Relaxed structures from a DFT study of these cases:
- MoCl5 adsorbed on a full inhibitor layer of thiophene (bound by thiophene → C4H3S* + ½ H2; 3.9 per nm²) on bare TiN(100)
- the reaction MoCl5 → MoCl4* + Cl* at a full inhibitor layer of thiophene (bound by thiophene → C4H3S* + ½ H2; 3.9 per nm²) on bare TiN(100)
- MoCl5 adsorbed on a full inhibitor layer of thiophene (bound by thiophene → C4H3S* + ½ H2; 3.9 per nm²), less one molecule per cell, on bare TiN(100)
- the reaction MoCl5 → MoCl4* + Cl* at a full inhibitor layer of thiophene (bound by thiophene → C4H3S* + ½ H2; 3.9 per nm²), less one molecule per cell, on bare TiN(100)

They can include metastable forms and reference structures, such as a clean host or a free molecule. Learned potentials proposed many of the starting structures, and made any amorphous part.

A slab (C24Cl5H18MoN80S6Ti80, net moment 2.1 μB), relaxed in r2SCAN+rVV10 with the first 80 atoms held:
214
Lattice="13.3585 0 0 0 13.3585 0 0 0 25" pbc="T T F"
N 0 0 6
N 6.679 0 6
Ti 4.676 0.668 6
Ti 11.355 0.668 6
N 2.672 1.336 6
N 9.351 1.336 6
Ti 0.668 2.004 6
Ti 7.347 2.004 6
N 5.343 2.672 6
N 12.023 2.672 6
Ti 3.34 3.34 6
Ti 10.019 3.34 6
N 1.336 4.008 6
N 8.015 4.008 6
Ti 6.011 4.676 6
Ti 12.691 4.676 6
N 4.008 5.343 6
N 10.687 5.343 6
Ti 2.004 6.011 6
Ti 8.683 6.011 6
N 0 6.679 6
N 6.679 6.679 6
Ti 4.676 7.347 6
Ti 11.355 7.347 6
N 2.672 8.015 6
N 9.351 8.015 6
Ti 0.668 8.683 6
Ti 7.347 8.683 6
N 5.343 9.351 6
N 12.023 9.351 6
Ti 3.34 10.019 6
Ti 10.019 10.019 6
N 1.336 10.687 6
N 8.015 10.687 6
Ti 6.011 11.355 6
Ti 12.691 11.355 6
N 4.008 12.023 6
N 10.687 12.023 6
Ti 2.004 12.691 6
Ti 8.683 12.691 6
Ti 0 0 8.112
Ti 6.679 0 8.112
N 4.676 0.668 8.112
N 11.355 0.668 8.112
Ti 2.672 1.336 8.112
Ti 9.351 1.336 8.112
N 0.668 2.004 8.112
N 7.347 2.004 8.112
Ti 5.343 2.672 8.112
Ti 12.023 2.672 8.112
N 3.34 3.34 8.112
N 10.019 3.34 8.112
Ti 1.336 4.008 8.112
Ti 8.015 4.008 8.112
N 6.011 4.676 8.112
N 12.691 4.676 8.112
Ti 4.008 5.343 8.112
Ti 10.687 5.343 8.112
N 2.004 6.011 8.112
N 8.683 6.011 8.112
Ti 0 6.679 8.112
Ti 6.679 6.679 8.112
N 4.676 7.347 8.112
N 11.355 7.347 8.112
Ti 2.672 8.015 8.112
Ti 9.351 8.015 8.112
N 0.668 8.683 8.112
N 7.347 8.683 8.112
Ti 5.343 9.351 8.112
Ti 12.023 9.351 8.112
N 3.34 10.019 8.112
N 10.019 10.019 8.112
Ti 1.336 10.687 8.112
Ti 8.015 10.687 8.112
N 6.011 11.355 8.112
N 12.691 11.355 8.112
Ti 4.008 12.023 8.112
Ti 10.687 12.023 8.112
N 2.004 12.691 8.112
N 8.683 12.691 8.112
N 13.356 0.002 10.245
Ti 4.674 0.691 10.217
Ti 11.361 0.662 10.234
N 2.672 1.337 10.241
N 9.352 1.337 10.249
Ti 0.674 1.986 10.233
Ti 7.347 2.018 10.232
N 5.348 2.675 10.246
N 12.022 2.672 10.247
Ti 3.359 3.325 10.224
Ti 9.998 3.324 10.241
N 1.337 4.006 10.245
Ti 6.021 4.673 10.234
Ti 12.679 4.688 10.211
N 4.01 5.349 10.245
Ti 2 6.019 10.213
N 13.354 6.685 10.248
Ti 11.346 7.348 10.243
Ti 4.714 7.364 10.227
N 2.673 8.014 10.249
Ti 0.646 8.693 10.223
N 5.346 9.35 10.245
Ti 3.351 10 10.229
N 1.338 10.688 10.244
Ti 6.018 11.32 10.219
Ti 12.688 11.37 10.236
N 4.006 12.023 10.243
Ti 1.978 12.705 10.219
Ti 8.698 12.715 10.233
N 6.679 13.357 10.244
N 8.016 4.014 10.253
N 10.678 5.34 10.253
Ti 8.674 6.024 10.257
N 6.683 6.673 10.259
N 9.347 8.014 10.28
Ti 7.335 8.666 10.257
N 12.016 9.356 10.252
Ti 10.016 10.004 10.254
N 8.02 10.683 10.261
N 10.684 12.019 10.258
Ti 6.674 0.016 12.235
Ti 12.022 2.663 12.244
Ti 4.001 5.345 12.242
Ti 4.018 12.011 12.23
N 4.675 0.634 12.283
N 11.385 0.669 12.33
Ti 2.679 1.346 12.296
N 3.328 3.363 12.317
Ti 1.323 4.035 12.254
Ti 8.013 3.991 12.308
N 5.982 4.655 12.285
N 12.714 4.669 12.273
N 2.001 6.017 12.3
N 8.693 6.005 12.321
Ti 0.013 6.694 12.287
N 11.367 7.343 12.335
Ti 2.659 8.004 12.261
N 0.68 8.688 12.312
Ti 1.337 10.689 12.276
Ti 7.998 10.686 12.301
N 6.004 11.391 12.28
N 12.687 11.362 12.301
Ti 10.691 12.027 12.29
N 2.027 12.695 12.278
N 8.669 12.686 12.316
N 0.667 2.023 12.362
N 7.336 2.002 12.366
N 10.018 3.321 12.354
Ti 10.714 5.333 12.351
N 4.666 7.344 12.366
Ti 9.376 7.998 12.389
N 7.342 8.673 12.359
Ti 5.307 9.338 12.448
Ti 12.029 9.351 12.364
N 3.328 10.019 12.359
N 10.007 10.028 12.354
Ti 0.022 0.023 12.474
Ti 9.342 1.342 12.483
Ti 5.336 2.687 12.453
Ti 6.664 6.695 12.504
C 4.949 2.316 14.531
C 5.499 9.743 14.537
C 9.484 1.015 14.595
C 6.721 6.236 14.592
C 0.375 13.077 14.556
Cl 11.066 5.076 14.726
Cl 12.182 9.464 14.742
S 3.27 1.996 14.892
S 7.651 4.816 14.883
S 1.483 11.781 14.9
Cl 9.568 7.829 15.013
S 7.121 10.142 14.978
S 9.674 12.709 15.054
C 0.313 6.723 15.192
C 2.677 6.996 15.227
C 1.402 7.601 15.181
H 1.25 8.674 15.208
S 0.977 5.092 15.259
C 2.603 5.622 15.277
H 3.612 7.542 15.261
H 3.419 4.912 15.355
C 5.695 1.673 15.495
H 6.781 1.693 15.495
H 3.601 10.051 15.53
C 4.678 10.179 15.557
C 13.112 0.042 15.74
C 9.67 1.777 15.733
H 9.642 2.861 15.721
H 12.374 0.833 15.809
C 6.181 6.609 15.81
H 5.607 7.518 15.934
Mo 11.74 7.224 15.967
C 3.595 0.992 16.254
C 6.693 10.934 16.443
C 4.942 0.954 16.471
C 7.272 4.68 16.545
C 1.029 11.624 16.549
C 5.344 10.824 16.637
C 10.013 13.044 16.701
H 2.795 0.563 16.839
C 9.942 1.036 16.918
C 6.49 5.748 16.898
C 0.12 12.597 16.858
H 7.44 11.357 17.097
H 7.677 3.895 17.163
H 1.465 10.881 17.199
H 5.391 0.428 17.303
H 10.222 12.251 17.403
H 4.842 11.188 17.525
Cl 11.502 5.659 17.665
Cl 12.231 8.716 17.681
H 10.09 1.489 17.891
H 6.165 5.922 17.916
H 13.081 12.732 17.857

A slab (C24Cl5H18MoN80S6Ti80, net moment 2.2 μB), relaxed in r2SCAN+rVV10 with the first 80 atoms held:
214
Lattice="13.3585 0 0 0 13.3585 0 0 0 25" pbc="T T F"
N 0 0 6
N 6.679 0 6
Ti 4.676 0.668 6
Ti 11.355 0.668 6
N 2.672 1.336 6
N 9.351 1.336 6
Ti 0.668 2.004 6
Ti 7.347 2.004 6
N 5.343 2.672 6
N 12.023 2.672 6
Ti 3.34 3.34 6
Ti 10.019 3.34 6
N 1.336 4.008 6
N 8.015 4.008 6
Ti 6.011 4.676 6
Ti 12.691 4.676 6
N 4.008 5.343 6
N 10.687 5.343 6
Ti 2.004 6.011 6
Ti 8.683 6.011 6
N 0 6.679 6
N 6.679 6.679 6
Ti 4.676 7.347 6
Ti 11.355 7.347 6
N 2.672 8.015 6
N 9.351 8.015 6
Ti 0.668 8.683 6
Ti 7.347 8.683 6
N 5.343 9.351 6
N 12.023 9.351 6
Ti 3.34 10.019 6
Ti 10.019 10.019 6
N 1.336 10.687 6
N 8.015 10.687 6
Ti 6.011 11.355 6
Ti 12.691 11.355 6
N 4.008 12.023 6
N 10.687 12.023 6
Ti 2.004 12.691 6
Ti 8.683 12.691 6
Ti 0 0 8.112
Ti 6.679 0 8.112
N 4.676 0.668 8.112
N 11.355 0.668 8.112
Ti 2.672 1.336 8.112
Ti 9.351 1.336 8.112
N 0.668 2.004 8.112
N 7.347 2.004 8.112
Ti 5.343 2.672 8.112
Ti 12.023 2.672 8.112
N 3.34 3.34 8.112
N 10.019 3.34 8.112
Ti 1.336 4.008 8.112
Ti 8.015 4.008 8.112
N 6.011 4.676 8.112
N 12.691 4.676 8.112
Ti 4.008 5.343 8.112
Ti 10.687 5.343 8.112
N 2.004 6.011 8.112
N 8.683 6.011 8.112
Ti 0 6.679 8.112
Ti 6.679 6.679 8.112
N 4.676 7.347 8.112
N 11.355 7.347 8.112
Ti 2.672 8.015 8.112
Ti 9.351 8.015 8.112
N 0.668 8.683 8.112
N 7.347 8.683 8.112
Ti 5.343 9.351 8.112
Ti 12.023 9.351 8.112
N 3.34 10.019 8.112
N 10.019 10.019 8.112
Ti 1.336 10.687 8.112
Ti 8.015 10.687 8.112
N 6.011 11.355 8.112
N 12.691 11.355 8.112
Ti 4.008 12.023 8.112
Ti 10.687 12.023 8.112
N 2.004 12.691 8.112
N 8.683 12.691 8.112
N 6.68 -0.001 10.243
N 13.355 0.002 10.245
Ti 4.674 0.693 10.216
Ti 11.361 0.661 10.235
N 2.672 1.337 10.24
N 9.353 1.337 10.249
Ti 0.675 1.988 10.234
Ti 7.348 2.019 10.232
N 5.349 2.676 10.248
N 12.022 2.672 10.247
Ti 3.359 3.326 10.226
Ti 9.999 3.324 10.24
N 1.337 4.006 10.246
Ti 6.022 4.675 10.237
Ti 12.68 4.688 10.211
N 4.01 5.348 10.246
Ti 2.001 6.017 10.214
N 13.354 6.685 10.249
Ti 11.346 7.348 10.244
Ti 4.713 7.364 10.225
N 2.672 8.014 10.249
Ti 0.645 8.692 10.223
N 5.346 9.35 10.245
Ti 3.351 10 10.228
N 1.337 10.688 10.244
Ti 6.019 11.32 10.216
Ti 12.686 11.369 10.238
N 4.005 12.023 10.241
Ti 1.977 12.705 10.218
Ti 8.699 12.714 10.232
N 8.018 4.015 10.253
N 10.679 5.341 10.252
Ti 8.675 6.025 10.254
N 6.682 6.673 10.262
N 9.347 8.015 10.279
Ti 7.334 8.662 10.261
N 12.016 9.356 10.252
Ti 10.016 10.005 10.254
N 8.02 10.682 10.259
N 10.684 12.019 10.258
Ti 6.673 0.014 12.233
Ti 12.02 2.663 12.243
Ti 3.996 5.344 12.245
Ti 4.016 12.011 12.228
N 4.675 0.633 12.28
N 11.386 0.669 12.328
Ti 2.678 1.346 12.295
N 3.328 3.363 12.318
Ti 1.322 4.035 12.259
Ti 8.026 4.002 12.306
N 5.991 4.658 12.296
N 12.712 4.67 12.276
N 2.001 6.018 12.301
N 8.696 6.009 12.312
Ti 0.016 6.693 12.29
N 11.367 7.342 12.334
Ti 2.66 8.006 12.258
N 0.681 8.687 12.312
Ti 1.336 10.688 12.277
Ti 8.002 10.689 12.299
N 6.003 11.392 12.273
N 12.686 11.361 12.304
Ti 10.694 12.027 12.293
N 2.027 12.694 12.276
N 8.668 12.686 12.313
N 0.667 2.023 12.362
N 7.338 2.003 12.365
N 10.019 3.321 12.352
Ti 10.716 5.333 12.351
N 4.662 7.347 12.36
Ti 9.368 7.992 12.39
N 7.338 8.67 12.364
Ti 5.31 9.342 12.445
Ti 12.027 9.349 12.365
N 3.328 10.02 12.358
N 10.007 10.028 12.353
Ti 0.024 0.024 12.473
Ti 9.338 1.342 12.48
Ti 5.337 2.681 12.454
Ti 6.642 6.684 12.523
C 4.934 2.283 14.53
C 5.513 9.77 14.531
C 9.487 0.994 14.59
C 6.635 6.218 14.615
C 0.385 13.075 14.557
Cl 11.025 5.055 14.727
Cl 12.192 9.438 14.742
S 3.251 1.968 14.881
S 7.402 4.694 14.883
S 7.133 10.2 14.949
S 1.477 11.765 14.893
Cl 9.564 7.815 14.992
S 9.711 12.686 15.022
S 0.973 5.047 15.229
C 0.322 6.684 15.18
C 1.421 7.553 15.2
H 1.275 8.626 15.243
H 3.412 4.843 15.346
C 2.605 5.563 15.274
C 2.693 6.936 15.252
H 3.637 7.469 15.312
C 5.67 1.639 15.5
H 6.756 1.658 15.512
H 3.628 10.021 15.564
C 4.701 10.175 15.571
C 13.135 0.049 15.745
C 9.666 1.74 15.739
H 9.617 2.824 15.742
H 12.409 0.851 15.819
C 6.491 6.806 15.861
Mo 11.745 7.194 15.952
H 6.035 7.778 15.993
C 3.563 0.961 16.243
C 6.717 10.964 16.432
C 4.908 0.921 16.47
C 1.03 11.61 16.544
C 7.612 4.886 16.568
C 5.374 10.82 16.648
C 10.057 13 16.672
H 2.757 0.537 16.824
C 9.958 0.985 16.911
C 7.029 6.067 16.945
C 0.138 12.597 16.86
H 7.467 11.396 17.076
H 8.089 4.136 17.178
H 1.459 10.86 17.19
H 5.349 0.397 17.307
H 10.285 12.199 17.359
H 4.881 11.161 17.55
Cl 11.5 5.636 17.657
Cl 12.242 8.683 17.67
H 10.101 1.425 17.89
H 13.108 12.737 17.861
H 6.993 6.395 17.976

A slab (C24H18N80S6Ti80), relaxed in r2SCAN+rVV10 with the first 80 atoms held:
208
Lattice="13.3585 0 0 0 13.3585 0 0 0 25" pbc="T T F"
N 0 0 6
N 6.679 0 6
Ti 4.676 0.668 6
Ti 11.355 0.668 6
N 2.672 1.336 6
N 9.351 1.336 6
Ti 0.668 2.004 6
Ti 7.347 2.004 6
N 5.343 2.672 6
N 12.023 2.672 6
Ti 3.34 3.34 6
Ti 10.019 3.34 6
N 1.336 4.008 6
N 8.015 4.008 6
Ti 6.011 4.676 6
Ti 12.691 4.676 6
N 4.008 5.343 6
N 10.687 5.343 6
Ti 2.004 6.011 6
Ti 8.683 6.011 6
N 0 6.679 6
N 6.679 6.679 6
Ti 4.676 7.347 6
Ti 11.355 7.347 6
N 2.672 8.015 6
N 9.351 8.015 6
Ti 0.668 8.683 6
Ti 7.347 8.683 6
N 5.343 9.351 6
N 12.023 9.351 6
Ti 3.34 10.019 6
Ti 10.019 10.019 6
N 1.336 10.687 6
N 8.015 10.687 6
Ti 6.011 11.355 6
Ti 12.691 11.355 6
N 4.008 12.023 6
N 10.687 12.023 6
Ti 2.004 12.691 6
Ti 8.683 12.691 6
Ti 0 0 8.112
Ti 6.679 0 8.112
N 4.676 0.668 8.112
N 11.355 0.668 8.112
Ti 2.672 1.336 8.112
Ti 9.351 1.336 8.112
N 0.668 2.004 8.112
N 7.347 2.004 8.112
Ti 5.343 2.672 8.112
Ti 12.023 2.672 8.112
N 3.34 3.34 8.112
N 10.019 3.34 8.112
Ti 1.336 4.008 8.112
Ti 8.015 4.008 8.112
N 6.011 4.676 8.112
N 12.691 4.676 8.112
Ti 4.008 5.343 8.112
Ti 10.687 5.343 8.112
N 2.004 6.011 8.112
N 8.683 6.011 8.112
Ti 0 6.679 8.112
Ti 6.679 6.679 8.112
N 4.676 7.347 8.112
N 11.355 7.347 8.112
Ti 2.672 8.015 8.112
Ti 9.351 8.015 8.112
N 0.668 8.683 8.112
N 7.347 8.683 8.112
Ti 5.343 9.351 8.112
Ti 12.023 9.351 8.112
N 3.34 10.019 8.112
N 10.019 10.019 8.112
Ti 1.336 10.687 8.112
Ti 8.015 10.687 8.112
N 6.011 11.355 8.112
N 12.691 11.355 8.112
Ti 4.008 12.023 8.112
Ti 10.687 12.023 8.112
N 2.004 12.691 8.112
N 8.683 12.691 8.112
N 6.678 0 10.248
Ti 4.676 0.69 10.218
Ti 11.363 0.663 10.23
N 2.673 1.335 10.246
N 9.353 1.337 10.247
Ti 0.675 1.988 10.241
Ti 7.348 2.021 10.235
N 5.344 2.673 10.247
Ti 3.344 3.327 10.233
Ti 9.997 3.308 10.238
N 1.34 4.003 10.247
Ti 6.024 4.661 10.223
Ti 12.708 4.694 10.23
N 4.009 5.348 10.248
N 10.68 5.336 10.246
Ti 1.978 6.017 10.215
Ti 8.652 6.018 10.225
N 0 6.681 10.246
N 6.676 6.673 10.248
Ti 11.378 7.337 10.216
Ti 4.711 7.364 10.23
N 9.349 8.016 10.245
Ti 0.657 8.67 10.234
Ti 7.315 8.678 10.226
N 5.338 9.352 10.245
N 12.017 9.359 10.247
Ti 3.348 10.008 10.231
Ti 10.002 10.025 10.234
N 1.339 10.683 10.245
Ti 6.019 11.321 10.226
Ti 12.706 11.378 10.223
N 4.006 12.023 10.246
N 10.686 12.023 10.25
Ti 1.982 12.704 10.233
Ti 8.691 12.728 10.234
N -0.001 0.004 10.251
N 12.024 2.677 10.252
N 8.018 4.011 10.252
N 2.676 8.012 10.252
N 8.016 10.693 10.254
Ti 6.677 0.017 12.243
Ti 12.021 2.663 12.247
Ti 4.022 5.343 12.237
Ti 10.692 5.342 12.232
Ti 9.359 8.019 12.233
Ti 12.014 9.351 12.239
Ti 4.019 12.008 12.233
N 4.678 0.631 12.276
N 11.375 0.664 12.336
Ti 2.68 1.337 12.304
N 3.335 3.361 12.332
Ti 1.331 4.029 12.291
Ti 8.012 4.004 12.308
N 5.992 4.654 12.293
N 12.674 4.671 12.34
N 2.043 6.012 12.264
N 8.703 6.023 12.305
Ti 2.66 8.006 12.254
N 7.354 8.677 12.322
Ti 1.331 10.685 12.29
Ti 8.009 10.69 12.286
N 12.669 11.334 12.3
N 6.011 11.386 12.304
Ti 10.69 12.024 12.254
N 2.025 12.692 12.317
N 0.666 2.015 12.376
N 7.338 2.008 12.356
Ti 5.337 2.695 12.446
N 10.027 3.349 12.376
Ti 6.69 6.701 12.45
Ti 13.325 6.7 12.424
N 4.669 7.34 12.375
N 11.344 7.349 12.376
N 0.658 8.689 12.366
Ti 5.319 9.338 12.447
N 3.333 10.017 12.371
N 10.018 10.02 12.386
N 8.678 12.689 12.354
Ti 0.017 0.02 12.451
Ti 9.352 1.34 12.465
C 4.988 2.262 14.527
C 6.83 6.23 14.537
C 0.518 6.434 14.51
C 9.449 1.24 14.606
C 5.597 9.624 14.554
C 0.151 12.898 14.556
S 3.332 1.853 14.897
S 0.901 4.787 14.929
S 7.978 4.974 14.91
S 1.251 11.589 14.895
S 7.246 9.838 15.042
H 1.307 8.324 15.194
H 10.198 3.145 15.318
C 1.344 7.24 15.268
C 5.78 1.544 15.395
H 6.862 1.614 15.372
S 9 13.14 15.419
C 9.858 2.146 15.569
C 5.936 6.28 15.582
H 5.12 6.993 15.594
H 3.718 9.98 15.561
C 4.802 10.004 15.615
C 12.631 12.966 15.613
H 11.838 0.344 15.655
C 2.18 5.198 16.016
C 3.731 0.694 16.112
C 2.264 6.557 16.12
C 5.085 0.677 16.289
C 7.221 4.508 16.385
C 0.474 11.11 16.36
H 2.732 4.441 16.551
C 6.16 5.331 16.623
C 6.861 10.458 16.599
C 12.815 11.981 16.629
H 2.966 0.168 16.662
H 2.962 7.056 16.781
C 5.505 10.45 16.771
C 9.794 1.676 16.907
H 5.579 0.054 17.025
C 9.336 0.386 16.987
H 7.621 3.715 16.997
H 0.846 10.299 16.967
H 7.628 10.716 17.313
H 5.555 5.263 17.52
H 12.214 11.928 17.529
H 5.024 10.748 17.695
H 10.079 2.263 17.772
H 9.188 13.145 17.873

A slab (C24H18N80S6Ti80), relaxed in r2SCAN+rVV10 with the first 80 atoms held:
208
Lattice="13.3585 0 0 0 13.3585 0 0 0 25" pbc="T T F"
N 0 0 6
N 6.679 0 6
Ti 4.676 0.668 6
Ti 11.355 0.668 6
N 2.672 1.336 6
N 9.351 1.336 6
Ti 0.668 2.004 6
Ti 7.347 2.004 6
N 5.343 2.672 6
N 12.023 2.672 6
Ti 3.34 3.34 6
Ti 10.019 3.34 6
N 1.336 4.008 6
N 8.015 4.008 6
Ti 6.011 4.676 6
Ti 12.691 4.676 6
N 4.008 5.343 6
N 10.687 5.343 6
Ti 2.004 6.011 6
Ti 8.683 6.011 6
N 0 6.679 6
N 6.679 6.679 6
Ti 4.676 7.347 6
Ti 11.355 7.347 6
N 2.672 8.015 6
N 9.351 8.015 6
Ti 0.668 8.683 6
Ti 7.347 8.683 6
N 5.343 9.351 6
N 12.023 9.351 6
Ti 3.34 10.019 6
Ti 10.019 10.019 6
N 1.336 10.687 6
N 8.015 10.687 6
Ti 6.011 11.355 6
Ti 12.691 11.355 6
N 4.008 12.023 6
N 10.687 12.023 6
Ti 2.004 12.691 6
Ti 8.683 12.691 6
Ti 0 0 8.112
Ti 6.679 0 8.112
N 4.676 0.668 8.112
N 11.355 0.668 8.112
Ti 2.672 1.336 8.112
Ti 9.351 1.336 8.112
N 0.668 2.004 8.112
N 7.347 2.004 8.112
Ti 5.343 2.672 8.112
Ti 12.023 2.672 8.112
N 3.34 3.34 8.112
N 10.019 3.34 8.112
Ti 1.336 4.008 8.112
Ti 8.015 4.008 8.112
N 6.011 4.676 8.112
N 12.691 4.676 8.112
Ti 4.008 5.343 8.112
Ti 10.687 5.343 8.112
N 2.004 6.011 8.112
N 8.683 6.011 8.112
Ti 0 6.679 8.112
Ti 6.679 6.679 8.112
N 4.676 7.347 8.112
N 11.355 7.347 8.112
Ti 2.672 8.015 8.112
Ti 9.351 8.015 8.112
N 0.668 8.683 8.112
N 7.347 8.683 8.112
Ti 5.343 9.351 8.112
Ti 12.023 9.351 8.112
N 3.34 10.019 8.112
N 10.019 10.019 8.112
Ti 1.336 10.687 8.112
Ti 8.015 10.687 8.112
N 6.011 11.355 8.112
N 12.691 11.355 8.112
Ti 4.008 12.023 8.112
Ti 10.687 12.023 8.112
N 2.004 12.691 8.112
N 8.683 12.691 8.112
N 0.001 0.003 10.245
N 6.678 -0.001 10.249
Ti 4.676 0.68 10.202
Ti 11.361 0.655 10.229
N 2.67 1.335 10.242
N 9.353 1.339 10.247
Ti 0.67 1.986 10.243
Ti 7.348 2.02 10.233
Ti 3.34 3.327 10.241
Ti 9.998 3.313 10.235
N 1.34 4.001 10.247
N 8.019 4.011 10.247
Ti 6.027 4.671 10.219
Ti 12.713 4.696 10.23
N 10.681 5.338 10.246
Ti 1.98 6.015 10.218
Ti 8.654 6.019 10.224
N 0.001 6.68 10.248
Ti 11.378 7.34 10.222
Ti 4.709 7.364 10.234
N 9.349 8.019 10.247
Ti 0.654 8.666 10.234
Ti 7.31 8.677 10.229
N 5.339 9.352 10.245
N 12.019 9.361 10.249
Ti 3.356 10.007 10.232
Ti 10.013 10.03 10.237
Ti 6.012 11.326 10.232
Ti 12.696 11.383 10.231
N 4.003 12.019 10.248
Ti 1.985 12.704 10.231
Ti 8.691 12.728 10.235
N 5.343 2.674 10.251
N 12.023 2.676 10.251
N 4.009 5.347 10.251
N 6.677 6.674 10.252
N 2.676 8.012 10.251
N 1.339 10.682 10.252
N 8.015 10.692 10.253
N 10.682 12.025 10.251
N 4.661 0.623 12.208
Ti 12.019 2.661 12.244
Ti 4.02 5.339 12.24
Ti 10.692 5.342 12.233
Ti 9.359 8.024 12.234
Ti 12.017 9.353 12.244
Ti 6.664 0.025 12.268
N 11.38 0.671 12.296
Ti 2.679 1.334 12.295
N 7.353 2.013 12.341
Ti 1.337 4.02 12.296
Ti 8.018 4.004 12.306
N 5.99 4.647 12.29
N 12.673 4.669 12.334
N 2.043 6.011 12.271
N 8.704 6.026 12.309
Ti 2.662 8.006 12.251
N 7.355 8.683 12.344
Ti 1.338 10.69 12.274
Ti 8.004 10.691 12.263
N 12.68 11.346 12.322
N 6.012 11.376 12.327
Ti 4.015 12.01 12.253
Ti 10.68 12.028 12.291
N 2.024 12.684 12.315
N 8.664 12.692 12.328
Ti 9.339 1.351 12.444
N 0.663 2.009 12.387
Ti 5.343 2.704 12.411
N 10.027 3.35 12.378
N 3.343 3.355 12.366
Ti 6.694 6.701 12.449
Ti 13.327 6.696 12.426
N 4.669 7.336 12.368
N 11.346 7.351 12.379
N 0.661 8.689 12.368
N 3.327 10.016 12.378
N 10.013 10.021 12.387
Ti 0.003 0.005 12.455
Ti 5.319 9.349 12.461
C 5.169 1.903 14.457
C 6.802 6.146 14.53
C 0.496 6.386 14.52
C 9.63 1.043 14.555
C 5.456 9.503 14.591
C 0.18 13.023 14.578
H 7.075 0.932 14.826
C 5.989 0.869 14.892
S 3.538 1.445 14.854
S 0.848 4.724 14.916
S 7.96 4.889 14.887
S 9.815 12.737 15.025
S 0.376 11.362 15.053
C 1.307 7.161 15.322
H 1.288 8.247 15.273
S 7.035 9.652 15.272
C 5.316 13.084 15.418
C 3.953 13.214 15.414
C 5.84 6.088 15.512
H 5.003 6.777 15.525
H 3.471 9.611 15.452
C 10.086 1.812 15.605
H 10.093 2.897 15.565
C 4.543 9.643 15.621
C 0.436 0.435 15.691
H 0.372 1.518 15.666
H 5.821 12.199 15.785
H 3.209 12.547 15.825
C 2.1 5.095 16.048
C 2.196 6.449 16.184
C 7.113 4.281 16.259
C 6.017 5.06 16.487
H 2.626 4.32 16.584
C 10.515 13.09 16.556
C 10.564 1.084 16.734
C 0.833 11.721 16.675
H 7.491 3.45 16.833
H 2.884 6.928 16.87
C 5.112 9.857 16.906
C 6.481 9.914 16.875
C 0.783 13.074 16.869
H 10.816 12.31 17.237
H 5.353 4.904 17.33
H 1.046 10.944 17.393
H 10.938 1.548 17.639
H 7.166 10.056 17.695
H 0.987 0.182 17.825
H 4.537 9.968 17.817
